Relaxed structures: F-43m HoAuSn(100) on P42/mnm SnO2(110)

2 cells of HoAuSn(100) on 2 of SnO2(110), with [001] along [001]; the film is strained by +1.2% and −3.4% in the plane and +1.3% along its normal. The learned potential PET-MAD placed the film on the substrate, for up to three pairs of terminations. DFT then relaxed up to 6 Å on each side of the interface, with the rest of the substrate held and the rest of the film rigid, and the same atoms of each slab alone.

The interface (14 Au, 14 Ho, 48 O and 38 Sn atoms), relaxed in r2SCAN+rVV10:
114
Lattice="6.4097 0 0 0 6.7203 0 0 0 57.6" pbc="T T F"
O 3.204 0 7.121
O 6.409 0 7.121
O 1.602 2.111 8.294
O 4.807 2.111 8.294
O 1.602 4.6 8.291
O 4.806 4.6 8.291
Sn 1.602 6.716 8.286
Sn 4.807 6.716 8.286
Sn 3.204 3.356 8.557
Sn 6.409 3.356 8.557
O 0.001 6.716 9.734
O 3.206 6.716 9.734
O -0.001 3.359 10.55
O 3.204 3.359 10.55
O 1.603 1.313 11.827
O 4.807 1.313 11.827
O 1.602 5.403 11.828
O 4.807 5.403 11.828
Sn 0 6.718 11.78
Sn 3.205 6.718 11.78
Sn 1.602 3.358 11.87
Sn 4.807 3.358 11.87
O 0 3.36 13.126
O 3.205 3.36 13.126
O 0 0 13.874
O 3.205 0 13.874
Sn 1.602 0 15.18
Sn 4.807 0 15.18
O 1.602 2.054 15.18
O 4.807 2.054 15.18
Sn 0 3.36 15.18
Sn 3.205 3.36 15.18
O 1.602 4.666 15.18
O 4.807 4.666 15.18
O 0 0 16.486
O 3.205 0 16.486
O 0 3.36 17.234
O 3.205 3.36 17.234
Sn 0 0 18.54
Sn 3.205 0 18.54
O 1.602 1.306 18.54
O 4.807 1.306 18.54
Sn 1.602 3.36 18.54
Sn 4.807 3.36 18.54
O 1.602 5.414 18.54
O 4.807 5.414 18.54
O 0 3.36 19.846
O 3.205 3.36 19.846
O 0 0 20.594
O 3.205 0 20.594
Sn 4.806 -0.001 21.919
O 1.601 2.053 21.886
O 4.806 2.054 21.919
Sn 0.005 3.359 21.888
Sn 3.198 3.359 21.888
O 1.602 4.666 21.887
O 4.806 4.664 21.92
Sn 1.602 6.719 21.871
O 3.164 0.009 23.214
O 0.039 6.709 23.211
O 0.043 3.347 23.945
O 3.159 3.363 23.946
O 4.829 1.339 25.049
O 4.788 5.37 25.048
Sn 4.806 3.354 25.194
Sn 3.219 0.005 25.26
Sn 1.599 3.357 25.273
Sn 6.389 6.707 25.254
O 1.619 5.412 25.44
O 1.573 1.301 25.456
O 3.247 3.142 26.581
O 6.363 3.565 26.584
Au 4.785 6.682 27.635
Ho 3.037 2.068 28.433
Ho 0.13 4.582 28.469
Sn 0.037 1.506 29.009
Sn 3.136 5.124 29.015
Au 4.784 3.307 30.456
Au 1.581 6.671 30.588
Sn 3.169 1.641 32.161
Ho 6.355 1.65 32.241
Ho 3.217 4.969 32.242
Sn 6.401 4.976 32.162
Au 1.582 3.309 33.885
Au 4.787 6.669 33.885
Ho 3.184 1.629 35.566
Sn 6.389 1.629 35.566
Sn 3.184 4.989 35.566
Ho 6.389 4.989 35.566
Au 4.787 3.309 37.246
Au 1.582 6.669 37.246
Sn 3.184 1.629 38.927
Ho 6.389 1.629 38.927
Ho 3.184 4.989 38.927
Sn 6.389 4.989 38.927
Au 1.582 3.309 40.608
Au 4.787 6.669 40.608
Ho 3.184 1.629 42.289
Sn 6.389 1.629 42.289
Sn 3.184 4.989 42.289
Ho 6.389 4.989 42.289
Au 4.787 3.309 43.97
Au 1.582 6.669 43.97
Sn 3.195 1.637 45.658
Ho 6.389 1.622 45.67
Ho 3.187 5 45.668
Sn 6.378 4.985 45.66
Au 1.581 3.313 47.338
Au 4.784 6.672 47.386
Ho 3.293 1.777 49.038
Ho 6.279 4.85 49.04
Sn 6.352 1.699 49.133
Sn 3.215 4.926 49.132
Au 1.579 6.677 50.428

The strained slab of F-43m HoAuSn(100) alone (14 Au, 14 Ho and 14 Sn atoms), relaxed in r2SCAN+rVV10:
42
Lattice="6.4097 0 0 0 6.7203 0 0 0 38.4" pbc="T T F"
Au 4.78 6.655 7.918
Sn 0.022 1.709 9.071
Sn 3.129 4.881 9.072
Ho 3.058 1.772 9.175
Ho 0.093 4.819 9.175
Au 1.576 6.655 10.808
Au 4.781 3.295 10.859
Sn 3.171 1.618 12.495
Ho 6.386 1.603 12.484
Ho 3.176 4.988 12.483
Sn 6.391 4.971 12.495
Au 1.577 3.295 14.157
Au 4.781 6.655 14.157
Ho 3.179 1.615 15.838
Sn 6.384 1.615 15.838
Sn 3.179 4.975 15.838
Ho 6.384 4.975 15.838
Au 4.781 3.295 17.519
Au 1.577 6.655 17.519
Sn 3.179 1.615 19.2
Ho 6.384 1.615 19.2
Ho 3.179 4.975 19.2
Sn 6.384 4.975 19.2
Au 1.577 3.295 20.881
Au 4.781 6.655 20.881
Ho 3.179 1.615 22.562
Sn 6.384 1.615 22.562
Sn 3.179 4.975 22.562
Ho 6.384 4.975 22.562
Au 4.781 3.295 24.243
Au 1.577 6.655 24.243
Sn 3.19 1.622 25.931
Ho 6.384 1.608 25.943
Ho 3.182 4.985 25.941
Sn 6.372 4.97 25.932
Au 1.576 3.299 27.611
Au 4.779 6.657 27.658
Ho 3.288 1.762 29.31
Ho 6.273 4.836 29.312
Sn 6.347 1.684 29.405
Sn 3.21 4.911 29.405
Au 1.574 6.662 30.7
